Relaxed structures from a DFT study of SiCl4 adsorbed on Ni/Si-terminated NiSi(010) (axes b < a < c)

They can include metastable forms and reference structures, such as a clean host or a free molecule. Learned potentials proposed many of the starting structures, and made any amorphous part.

A slab (Cl4Ni40Si41), relaxed in rev-vdW-DF2 with the first 32 atoms held:
85
Lattice="11.2008 0 0 -5.6004 10.3126 0 0 0 25" pbc="T T F"
Ni 1.742 0.04 6
Ni 7.342 0.04 6
Si -0.473 0.931 6
Si 5.128 0.931 6
Ni 1.058 2.618 6
Ni 6.659 2.618 6
Si 3.273 3.509 6
Si 8.873 3.509 6
Ni 1.742 5.196 6
Ni 7.343 5.196 6
Si -0.473 6.087 6
Si 5.128 6.087 6
Ni 1.058 7.774 6
Ni 6.659 7.774 6
Si -2.328 8.666 6
Si 3.273 8.666 6
Si 2.328 1.647 7.682
Si 7.928 1.647 7.682
Ni -1.058 2.538 7.682
Ni 4.542 2.538 7.682
Si 0.473 4.225 7.682
Si 6.073 4.225 7.682
Ni -1.742 5.117 7.682
Ni 3.858 5.117 7.682
Si -3.273 6.803 7.682
Si 2.328 6.803 7.682
Ni -1.058 7.695 7.682
Ni 4.542 7.695 7.682
Si 0.473 9.382 7.682
Si 6.073 9.382 7.682
Ni -1.742 10.273 7.682
Ni 3.858 10.273 7.682
Si 5.142 0.937 9.346
Si -0.46 6.095 9.349
Si -2.338 8.673 9.347
Ni 1.745 0.049 9.356
Ni 7.349 0.049 9.354
Si -0.462 0.942 9.35
Ni 1.058 2.633 9.361
Ni 6.66 2.631 9.357
Si 3.265 3.521 9.352
Si 8.867 3.515 9.352
Ni 1.745 5.206 9.361
Ni 7.346 5.205 9.355
Si 5.139 6.097 9.35
Ni 1.059 7.787 9.358
Ni 6.657 7.788 9.357
Si 3.267 8.671 9.351
Si 2.332 1.634 11.042
Si 7.935 1.641 11.044
Ni -1.075 2.544 11.033
Ni 4.53 2.543 11.015
Si 0.461 4.224 11.049
Si 6.073 4.22 11.042
Ni -1.728 5.127 11.018
Ni 3.88 5.134 11.032
Si -3.266 6.801 11.043
Si 2.333 6.8 11.047
Ni -1.076 7.705 11.016
Ni 4.525 7.702 11.031
Si 0.466 9.381 11.038
Si 6.067 9.374 11.041
Ni -1.722 10.281 11.021
Ni 3.875 10.28 11.02
Ni 1.741 0.068 12.585
Ni 7.337 0.073 12.585
Ni 1.06 2.648 12.586
Ni 6.66 2.65 12.584
Si 3.188 3.492 12.624
Ni 1.73 5.234 12.591
Ni 7.346 5.23 12.586
Ni 1.054 7.814 12.579
Ni 6.669 7.813 12.588
Si -0.396 0.903 12.661
Si 5.203 0.913 12.666
Si 8.792 3.488 12.673
Si -0.413 6.082 12.663
Si 5.22 6.077 12.663
Si -2.398 8.646 12.672
Si 3.191 8.651 12.672
Cl 2.388 5.861 15.727
Cl 0.445 3.16 15.874
Cl 3.749 2.858 16.19
Si 2.138 4.034 16.605
Cl 1.965 4.271 18.617

A slab (Cl4Ni40Si41), relaxed in rev-vdW-DF2 with the first 32 atoms held:
85
Lattice="11.2008 0 0 -5.6004 10.3126 0 0 0 25" pbc="T T F"
Ni 1.742 0.04 6
Ni 7.342 0.04 6
Si -0.473 0.931 6
Si 5.128 0.931 6
Ni 1.058 2.618 6
Ni 6.659 2.618 6
Si 3.273 3.509 6
Si 8.873 3.509 6
Ni 1.742 5.196 6
Ni 7.343 5.196 6
Si -0.473 6.087 6
Si 5.128 6.087 6
Ni 1.058 7.774 6
Ni 6.659 7.774 6
Si -2.328 8.666 6
Si 3.273 8.666 6
Si 2.328 1.647 7.682
Si 7.928 1.647 7.682
Ni -1.058 2.538 7.682
Ni 4.542 2.538 7.682
Si 0.473 4.225 7.682
Si 6.073 4.225 7.682
Ni -1.742 5.117 7.682
Ni 3.858 5.117 7.682
Si -3.273 6.803 7.682
Si 2.328 6.803 7.682
Ni -1.058 7.695 7.682
Ni 4.542 7.695 7.682
Si 0.473 9.382 7.682
Si 6.073 9.382 7.682
Ni -1.742 10.273 7.682
Ni 3.858 10.273 7.682
Si 5.141 0.939 9.348
Si 3.262 3.517 9.346
Si -0.462 6.097 9.35
Si 5.141 6.094 9.347
Ni 1.745 0.049 9.355
Ni 7.347 0.05 9.361
Si -0.463 0.94 9.352
Ni 1.056 2.632 9.357
Ni 6.661 2.631 9.359
Si 8.868 3.514 9.352
Ni 1.745 5.206 9.355
Ni 7.349 5.205 9.354
Ni 1.059 7.789 9.361
Ni 6.66 7.787 9.357
Si -2.335 8.671 9.351
Si 3.266 8.678 9.352
Si 2.335 1.645 11.041
Si 7.932 1.642 11.049
Ni -1.076 2.546 11.033
Ni 4.524 2.549 11.015
Si 0.467 4.219 11.042
Si 6.065 4.226 11.037
Ni -1.724 5.124 11.022
Ni 3.878 5.125 11.021
Si -3.264 6.798 11.043
Si 2.331 6.789 11.041
Ni -1.074 7.701 11.03
Ni 4.53 7.701 11.017
Si 0.46 9.382 11.047
Si 6.074 9.376 11.043
Ni -1.728 10.283 11.014
Ni 3.881 10.29 11.037
Ni 1.75 0.073 12.586
Ni 7.325 0.077 12.594
Ni 1.071 2.657 12.588
Ni 6.651 2.658 12.577
Ni 1.741 5.225 12.587
Ni 7.336 5.23 12.584
Ni 1.057 7.805 12.583
Ni 6.663 7.806 12.584
Si 3.182 8.648 12.621
Si -0.376 0.92 12.663
Si 5.182 0.925 12.663
Si 3.204 3.491 12.672
Si 8.788 3.496 12.67
Si -0.397 6.061 12.665
Si 5.203 6.071 12.666
Si -2.404 8.644 12.674
Cl 7.987 0.776 15.675
Cl 0.63 8.274 15.97
Cl 3.956 8.193 16.155
Si 2.288 9.273 16.609
Cl 2.181 9.551 18.621

A slab (Cl4Ni40Si41), relaxed in rev-vdW-DF2 with the first 32 atoms held:
85
Lattice="11.2008 0 0 -5.6004 10.3126 0 0 0 25" pbc="T T F"
Ni 1.742 0.04 6
Ni 7.342 0.04 6
Si -0.473 0.931 6
Si 5.128 0.931 6
Ni 1.058 2.618 6
Ni 6.659 2.618 6
Si 3.273 3.509 6
Si 8.873 3.509 6
Ni 1.742 5.196 6
Ni 7.343 5.196 6
Si -0.473 6.087 6
Si 5.128 6.087 6
Ni 1.058 7.774 6
Ni 6.659 7.774 6
Si -2.328 8.666 6
Si 3.273 8.666 6
Si 2.328 1.647 7.682
Si 7.928 1.647 7.682
Ni -1.058 2.538 7.682
Ni 4.542 2.538 7.682
Si 0.473 4.225 7.682
Si 6.073 4.225 7.682
Ni -1.742 5.117 7.682
Ni 3.858 5.117 7.682
Si -3.273 6.803 7.682
Si 2.328 6.803 7.682
Ni -1.058 7.695 7.682
Ni 4.542 7.695 7.682
Si 0.473 9.382 7.682
Si 6.073 9.382 7.682
Ni -1.742 10.273 7.682
Ni 3.858 10.273 7.682
Si -0.459 6.096 9.347
Si 5.139 6.093 9.348
Si -2.337 8.67 9.348
Ni 1.745 0.049 9.357
Ni 7.346 0.051 9.361
Si -0.463 0.938 9.352
Si 5.14 0.943 9.35
Ni 1.058 2.631 9.356
Ni 6.66 2.632 9.361
Si 3.265 3.517 9.35
Si 8.866 3.516 9.351
Ni 1.747 5.206 9.356
Ni 7.346 5.205 9.358
Ni 1.058 7.788 9.356
Ni 6.657 7.787 9.355
Si 3.265 8.676 9.351
Si 2.329 1.643 11.044
Ni -1.072 2.547 11.021
Ni 4.522 2.552 11.03
Si 0.468 4.222 11.041
Si 6.066 4.222 11.044
Ni -1.722 5.13 11.019
Ni 3.877 5.127 11.026
Si -3.267 6.803 11.041
Si 2.334 6.797 11.042
Ni -1.076 7.7 11.024
Ni 4.527 7.699 11.017
Si 0.468 9.368 11.04
Si 6.066 9.375 11.041
Ni -1.728 10.28 11.015
Ni 3.876 10.282 11.033
Si 7.939 1.646 11.052
Ni 1.741 0.07 12.582
Ni 7.34 0.067 12.585
Si 5.212 0.916 12.621
Ni 1.057 2.654 12.587
Ni 6.668 2.659 12.592
Ni 1.735 5.232 12.587
Ni 7.342 5.233 12.578
Ni 1.061 7.806 12.586
Ni 6.661 7.81 12.586
Si -0.39 0.914 12.667
Si 3.185 3.495 12.669
Si 8.809 3.502 12.666
Si -0.399 6.072 12.668
Si 5.203 6.076 12.667
Si -2.406 8.644 12.67
Si 3.198 8.633 12.666
Cl 6.019 3.253 15.736
Cl 8.058 0.624 15.842
Cl 4.774 0.203 16.215
Si 6.349 1.435 16.605
Cl 6.55 1.673 18.615

A slab (Cl4Ni40Si41), relaxed in rev-vdW-DF2 with the first 32 atoms held:
85
Lattice="11.2008 0 0 -5.6004 10.3126 0 0 0 25" pbc="T T F"
Ni 1.742 0.04 6
Ni 7.342 0.04 6
Si -0.473 0.931 6
Si 5.128 0.931 6
Ni 1.058 2.618 6
Ni 6.659 2.618 6
Si 3.273 3.509 6
Si 8.873 3.509 6
Ni 1.742 5.196 6
Ni 7.343 5.196 6
Si -0.473 6.087 6
Si 5.128 6.087 6
Ni 1.058 7.774 6
Ni 6.659 7.774 6
Si -2.328 8.666 6
Si 3.273 8.666 6
Si 2.328 1.647 7.682
Si 7.928 1.647 7.682
Ni -1.058 2.538 7.682
Ni 4.542 2.538 7.682
Si 0.473 4.225 7.682
Si 6.073 4.225 7.682
Ni -1.742 5.117 7.682
Ni 3.858 5.117 7.682
Si -3.273 6.803 7.682
Si 2.328 6.803 7.682
Ni -1.058 7.695 7.682
Ni 4.542 7.695 7.682
Si 0.473 9.382 7.682
Si 6.073 9.382 7.682
Ni -1.742 10.273 7.682
Ni 3.858 10.273 7.682
Si -0.46 0.939 9.349
Si 8.863 3.517 9.347
Si -0.459 6.094 9.346
Ni 1.745 0.05 9.361
Ni 7.346 0.049 9.355
Si 5.138 0.94 9.351
Ni 1.059 2.631 9.358
Ni 6.657 2.632 9.357
Si 3.267 3.514 9.351
Ni 1.748 5.205 9.354
Ni 7.346 5.206 9.356
Si 5.138 6.098 9.35
Ni 1.06 7.787 9.357
Ni 6.659 7.789 9.361
Si -2.335 8.677 9.352
Si 3.266 8.671 9.352
Si 2.333 1.644 11.047
Si 7.935 1.645 11.043
Ni -1.076 2.549 11.016
Ni 4.525 2.546 11.031
Si 0.465 4.225 11.037
Si 6.067 4.218 11.041
Ni -1.723 5.125 11.021
Ni 3.875 5.124 11.02
Si -3.268 6.791 11.042
Si 2.334 6.797 11.044
Ni -1.071 7.7 11.015
Ni 4.526 7.701 11.033
Si 0.472 9.376 11.042
Si 6.061 9.38 11.048
Ni -1.72 10.29 11.032
Ni 3.873 10.283 11.018
Ni 1.729 0.078 12.591
Ni 7.346 0.073 12.586
Ni 1.054 2.658 12.578
Ni 6.669 2.657 12.588
Ni 1.736 5.229 12.585
Ni 7.341 5.225 12.585
Ni 1.059 7.807 12.584
Ni 6.661 7.805 12.585
Si -2.413 8.648 12.624
Si -0.414 0.926 12.662
Si 5.219 0.92 12.664
Si 3.19 3.495 12.671
Si 8.803 3.49 12.672
Si -0.398 6.07 12.666
Si 5.205 6.06 12.661
Si 3.191 8.645 12.672
Cl 2.377 0.712 15.722
Cl 6.01 8.341 15.865
Cl -1.892 8.011 16.2
Si -3.495 9.202 16.604
Cl -3.678 9.445 18.614

A slab (Cl4Ni40Si41), relaxed in rev-vdW-DF2 with the first 32 atoms held:
85
Lattice="11.2008 0 0 -5.6004 10.3126 0 0 0 25" pbc="T T F"
Ni 1.742 0.04 6
Ni 7.342 0.04 6
Si -0.473 0.931 6
Si 5.128 0.931 6
Ni 1.058 2.618 6
Ni 6.659 2.618 6
Si 3.273 3.509 6
Si 8.873 3.509 6
Ni 1.742 5.196 6
Ni 7.343 5.196 6
Si -0.473 6.087 6
Si 5.128 6.087 6
Ni 1.058 7.774 6
Ni 6.659 7.774 6
Si -2.328 8.666 6
Si 3.273 8.666 6
Si 2.328 1.647 7.682
Si 7.928 1.647 7.682
Ni -1.058 2.538 7.682
Ni 4.542 2.538 7.682
Si 0.473 4.225 7.682
Si 6.073 4.225 7.682
Ni -1.742 5.117 7.682
Ni 3.858 5.117 7.682
Si -3.273 6.803 7.682
Si 2.328 6.803 7.682
Ni -1.058 7.695 7.682
Ni 4.542 7.695 7.682
Si 0.473 9.382 7.682
Si 6.073 9.382 7.682
Ni -1.742 10.273 7.682
Ni 3.858 10.273 7.682
Si -0.462 0.939 9.348
Si 5.142 0.941 9.347
Si 3.264 3.515 9.348
Si 8.866 3.519 9.35
Si 5.14 6.098 9.349
Ni 1.746 0.049 9.362
Ni 7.347 0.049 9.356
Ni 1.057 2.632 9.354
Ni 6.659 2.633 9.358
Ni 1.745 5.205 9.354
Ni 7.347 5.206 9.356
Si -0.463 6.093 9.352
Ni 1.058 7.787 9.358
Ni 6.66 7.787 9.362
Si -2.335 8.673 9.353
Si 3.265 8.672 9.351
Si 7.933 1.643 11.043
Si 2.336 1.654 11.039
Ni -1.073 2.546 11.017
Ni 4.526 2.548 11.025
Si 0.471 4.219 11.042
Si 6.068 4.222 11.043
Ni -1.722 5.124 11.035
Ni 3.875 5.123 11.012
Si -3.271 6.786 11.049
Si 2.334 6.798 11.043
Ni -1.073 7.7 11.025
Ni 4.523 7.701 11.03
Si 0.468 9.377 11.043
Si 6.057 9.379 11.042
Ni -1.721 10.291 11.023
Ni 3.873 10.284 11.023
Ni 1.734 0.084 12.569
Ni 7.339 0.074 12.586
Ni 1.064 2.655 12.587
Ni 6.662 2.655 12.586
Ni 1.747 5.227 12.585
Ni 7.332 5.223 12.6
Ni 1.063 7.809 12.584
Ni 6.654 7.807 12.583
Si -2.419 8.659 12.627
Si -0.403 0.925 12.666
Si 5.208 0.92 12.665
Si 3.202 3.49 12.677
Si 8.798 3.481 12.665
Si -0.384 6.069 12.665
Si 5.191 6.062 12.66
Si 3.192 8.648 12.673
Cl 8.018 5.63 15.839
Cl 6.133 8.376 15.816
Cl -1.768 8.619 16.221
Si -3.418 7.495 16.633
Cl -3.657 7.352 18.648
